Relaxed surfaces of LiTeCaLaO6 (Pc)

Miller indices refer to the conventional cell with roughly a = 5.5 Å, b = 5.6 Å, c = 9.6 Å, beta = 125.1°. A slab's termination, or an adsorbate's site, needn't be the most stable one. Unless it was free, the lattice is the bulk crystal's, which may come from another functional.

A (011) slab (12 Ca, 12 La, 12 Li, 72 O and 12 Te atoms), relaxed in r2SCAN with the first 44 atoms held:
120
Lattice="9.6706 0 0 0.0334 11.0736 0 0 0 29.4028" pbc="T T F"
Li 8.963 2.754 12.343
Li 8.98 8.291 12.343
Li 4.182 5.522 12.408
Li 4.199 11.059 12.408
O 0.353 1.019 13.177
O 0.37 6.556 13.177
La 2.4 2.701 13.333
La 2.416 8.237 13.333
O 7.202 2.303 13.446
O 7.219 7.84 13.446
O 4.579 1.681 13.609
O 5.401 4.289 13.576
O 4.595 7.217 13.609
O 5.418 9.826 13.576
O 2.579 5.071 13.728
La 7.533 5.468 13.734
O 2.595 10.608 13.728
La 7.55 11.005 13.734
O 0.056 3.967 14.012
O 0.073 9.504 14.012
Te 5.781 2.751 14.665
Te 0.974 5.519 14.693
Te 5.797 8.288 14.665
Te 0.99 11.056 14.693
O 1.874 1.516 15.402
O 1.891 7.053 15.402
Ca 4.038 0.046 15.581
Ca 4.055 5.583 15.581
O 9.042 0.483 15.66
O 6.134 1.195 15.747
O 7.03 3.782 15.72
O 9.059 6.02 15.66
O 6.151 6.732 15.747
O 7.047 9.319 15.72
O 4.363 3.251 15.865
O 4.38 8.788 15.865
Ca 9.219 2.814 16.049
Ca 9.236 8.35 16.049
O 1.594 4.444 16.164
O 1.61 9.98 16.164
Li 2.6 2.744 16.931
Li 2.617 8.281 16.931
Li 7.49 5.513 16.995
Li 7.507 11.049 16.995
Li 0.888 0.015 8.357
O 6.929 1.142 8.707
O 3.852 2.192 8.85
O 6.611 6.652 8.755
O 3.796 7.795 8.787
La 8.548 8.107 8.811
O 1.109 1.737 8.995
La 8.697 2.832 9.06
O 2.117 4.382 9.051
O 8.843 5.164 9.14
O 1.051 7.433 9.097
O 2.21 10.027 9.052
La 4.187 5.538 9.242
O 9.035 10.447 9.159
La 4.357 11.03 9.252
O 6.482 9.559 9.396
O 6.351 4.011 9.463
Te 2.452 2.76 9.985
Te 2.461 8.36 9.993
Te 7.449 11.048 10.115
Te 7.256 5.536 10.161
O 8.387 1.434 10.918
Ca 0.782 5.618 10.869
O 8.203 7.071 10.887
Ca 0.785 0.044 11.116
O 5.811 0.484 11.106
O 2.818 1.209 11.125
O 3.69 3.769 11.132
O 2.831 6.757 11.069
O 3.796 9.33 11.072
O 1.01 3.242 11.207
O 5.715 6.005 11.202
O 1.163 8.859 11.343
Ca 5.809 2.818 11.473
Ca 5.913 8.364 11.466
O 7.951 4.393 11.55
O 7.99 9.942 11.585
La 5.766 2.695 17.936
O 3.762 1.274 17.957
O 3.714 6.815 18.047
La 5.76 8.237 17.95
O 7.933 1.685 18.137
O 0.885 7.855 18.106
O 0.899 2.373 18.158
O 8.665 4.276 18.163
La 1.089 5.49 18.218
O 7.94 7.178 18.17
O 8.685 9.785 18.176
O 5.868 10.598 18.216
O 5.78 5.069 18.272
O 3.278 9.709 18.328
O 3.191 4.193 18.376
La 1.122 11.011 18.367
Te 9.046 2.761 19.347
Te 9.081 8.261 19.346
Te 4.317 11.017 19.312
Te 4.226 5.47 19.381
Ca 7.412 5.545 19.898
Ca 7.499 11.043 19.924
O 5.439 1.235 20.144
Ca 2.624 2.7 20.05
Ca 2.715 8.329 20.072
O 2.719 0.451 20.242
O 5.366 6.755 20.227
O 9.405 1.173 20.274
O 7.514 3.298 20.344
O 0.628 3.877 20.305
O 2.633 6.025 20.326
O 9.425 6.634 20.298
O 0.662 9.327 20.267
O 7.551 8.751 20.355
O 4.731 9.568 20.476
O 4.592 4.025 20.557
Li 5.877 2.802 21.042
Li 0.994 5.517 21.135
Li 5.916 8.326 21.065

A (010) slab (4 Ca, 4 La, 4 Li, 24 O and 4 Te atoms), relaxed in r2SCAN:
40
Lattice="5.5368 0 0 -0.0291 7.8444 0 0 0 27.2582" pbc="T T F"
O 4.161 4.159 8.158
O 1.537 3.611 8.419
Te 5.508 3.855 9.409
La 2.733 5.583 9.407
O 5.099 2.001 9.64
O 0.355 5.802 9.565
Li 5.454 0.088 9.775
Ca 2.799 2.192 9.795
O 3.751 7.507 10.539
O 4.088 4.192 10.769
O 1.279 0.386 11.037
O 1.173 3.708 11.005
Ca 5.486 5.804 11.983
O 3.22 1.872 12.1
Te 2.785 0.002 12.158
O 2.286 5.992 12.27
La 0.068 2.057 12.383
Li 2.805 3.942 12.351
O 4.322 7.504 13.22
O 4.484 4.28 13.534
O 1.73 0.358 13.724
O 1.568 3.582 14.038
Li 0.052 0.02 14.908
La 2.822 5.979 14.875
O 5.069 2.07 14.988
Te 0.003 3.924 15.1
O 0.437 5.794 15.158
Ca 2.732 1.882 15.275
O 4.033 4.309 16.221
O 3.926 7.63 16.253
O 1.334 0.269 16.489
O 0.997 3.585 16.719
Li 2.671 4.01 17.483
Ca 0.016 6.114 17.464
O 2.316 5.923 17.619
O 3.138 1.88 17.694
Te 2.725 7.777 17.849
La 5.516 1.661 17.851
O 4.291 7.533 18.839
O 1.408 0.237 19.1

A (011) slab (6 Ca, 6 La, 6 Li, 36 O and 6 Te atoms), relaxed in r2SCAN with the first 20 atoms held:
60
Lattice="5.5368 0 0 -0.0291 9.6706 0 0 0 28.6331" pbc="T T F"
O 4.516 3.658 12.408
La 2.829 5.699 12.563
O 3.241 0.832 12.677
O 3.842 7.881 12.84
O 1.232 8.696 12.806
La 0.075 1.153 12.965
O 0.458 5.871 12.959
O 1.57 3.352 13.242
Te 0.015 4.265 13.924
Te 2.769 9.08 13.896
O 4.015 5.177 14.632
Ca 5.478 7.345 14.812
O 5.056 2.678 14.891
O 1.762 0.656 14.95
O 4.324 9.438 14.977
O 2.273 7.661 15.096
Ca 2.725 2.848 15.28
O 1.088 4.888 15.395
Li 0.031 1.11 16.226
Li 2.785 5.899 16.161
O 4.461 0.368 7.944
La 2.876 2.221 8.035
O 3.256 7.129 8.123
O 0.581 2.515 8.42
O 3.648 4.362 8.371
O 1.044 5.459 8.382
La 5.512 7.535 8.475
O 1.552 0.012 8.689
Te 2.69 5.747 9.284
Te 0.037 0.952 9.375
O 4.037 1.912 10.081
Ca 5.441 4.091 10.062
O 4.279 6.123 10.391
O 1.726 7.049 10.415
O 5.034 9.051 10.391
O 2.195 4.41 10.622
Ca 2.708 9.152 10.65
O 1.109 1.536 10.873
Li 2.742 2.636 11.495
Li 0.036 7.439 11.589
La 2.791 9.06 17.096
O 4.166 7.011 17.324
O 3.141 4.196 17.436
La 0.008 4.38 17.389
O 3.847 1.581 17.469
O 1.24 2.294 17.467
O 0.413 9.097 17.51
O 1.258 6.51 17.571
Te 2.75 2.696 18.644
Te 0.01 7.543 18.614
Ca 5.508 1.051 19.153
Ca 2.768 5.987 19.211
O 4.278 8.684 19.477
O 4.361 3.056 19.607
O 1.655 3.967 19.58
O 5.035 5.939 19.56
O 2.23 1.198 19.683
O 1.468 7.91 19.77
Li 2.681 9.184 20.272
Li -0.011 4.309 20.353

A (100) slab (6 Ca, 6 La, 6 Li, 36 O and 6 Te atoms), relaxed in r2SCAN with the first 20 atoms held:
60
Lattice="5.6556 0 0 0 9.5848 0 0 0 28.4464" pbc="T T F"
Li 4.202 1.602 12.351
Li 1.454 6.394 12.351
O 2.54 0.642 13.181
O 3.116 5.435 13.181
Ca 1.703 3.24 13.428
Ca 3.953 8.032 13.428
O 5.502 0.298 13.552
O 0.154 5.09 13.552
O 4.068 3.035 13.915
O 1.588 7.828 13.915
Te 1.431 0.026 14.626
Te 4.225 4.818 14.626
O 1.288 1.827 15.285
O 4.368 6.62 15.285
O 2.667 4.492 15.708
O 2.989 9.284 15.708
La 4.489 1.598 15.803
La 1.166 6.39 15.803
O 5.311 4.205 16.095
O 0.344 8.997 16.095
Li 4.121 4.637 8.314
Li 1.535 9.429 8.314
O 2.41 3.976 8.566
O 3.245 8.769 8.566
O 5.347 3.49 9.07
O 0.309 8.283 9.07
Ca 3.944 1.649 9.203
Ca 1.712 6.441 9.203
O 1.548 1.422 9.272
O 4.108 6.214 9.272
Te 1.373 3.212 9.958
Te 4.282 8.005 9.958
O 4.402 0.164 10.8
O 1.254 4.956 10.8
O 2.986 2.841 11.008
O 2.67 7.634 11.008
La 4.502 4.775 11.368
La 1.153 9.568 11.368
O 0.354 2.539 11.475
O 5.301 7.331 11.475
Li 1.521 3.186 16.931
Li 4.135 7.979 16.931
O 3.155 2.218 17.626
O 2.5 7.011 17.626
Ca 1.642 0.047 18.071
O 0.115 1.886 18.097
Ca 4.014 4.84 18.071
O 5.54 6.679 18.097
O 1.628 4.569 18.428
O 4.027 9.361 18.428
Te 4.144 1.579 19.177
Te 1.512 6.371 19.177
O 4.363 3.361 19.827
O 1.293 8.154 19.827
O 2.466 1.34 20.024
O 3.19 6.132 20.024
La 1.031 3.173 20.249
La 4.625 7.965 20.249
O 5.187 0.88 20.589
O 0.468 5.673 20.589

A (10-2) slab (6 Ca, 6 La, 6 Li, 36 O and 6 Te atoms), relaxed in r2SCAN with the first 20 atoms held:
60
Lattice="5.6556 0 0 0 9.6184 0 0 0 28.4168" pbc="T T F"
O 1.288 1.227 12.336
O 4.368 6.036 12.336
La 4.489 1.639 12.726
O 3.116 3.657 12.747
La 1.166 6.448 12.726
O 2.54 8.466 12.747
O 0.154 3.891 13.196
O 5.502 8.7 13.196
Te 1.431 0.003 13.812
Te 4.225 4.812 13.812
O 2.989 0.913 14.483
O 2.667 5.723 14.483
O 0.344 1.181 14.882
Ca 1.703 3.155 14.898
O 5.311 5.991 14.882
Ca 3.953 7.964 14.898
O 4.068 3.546 15.254
O 1.588 8.355 15.254
Li 4.202 1.592 16.081
Li 1.454 6.401 16.081
O 4.426 2.947 7.941
O 1.229 7.756 7.941
O 3.132 0.434 8.316
La 1.095 3.333 8.312
O 2.524 5.244 8.316
La 4.56 8.142 8.312
O 0.128 0.72 8.726
O 5.528 5.53 8.726
Te 4.208 1.653 9.293
Te 1.448 6.462 9.293
O 2.607 2.543 9.967
O 3.049 7.352 9.967
Ca 3.936 4.781 10.256
Ca 1.72 9.59 10.256
O 5.288 2.811 10.45
O 0.368 7.62 10.45
O 4.059 0.396 10.79
O 1.597 5.205 10.79
Li 1.442 3.216 11.529
Li 4.214 8.025 11.529
O 1.345 4.506 17.001
O 4.311 9.315 17.001
La 1.158 0.047 17.137
La 4.498 4.856 17.137
O 2.525 2.097 17.303
O 3.13 6.906 17.303
O 5.522 2.35 17.742
O 0.134 7.16 17.742
Te 1.436 3.221 18.469
Te 4.219 8.031 18.469
Ca 3.911 1.484 19.105
O 3.045 4.129 19.073
Ca 1.745 6.293 19.105
O 2.611 8.938 19.073
O 0.335 4.456 19.439
O 5.321 9.265 19.439
O 1.664 1.926 19.829
O 3.991 6.735 19.829
Li 1.283 0.154 20.153
Li 4.372 4.963 20.153
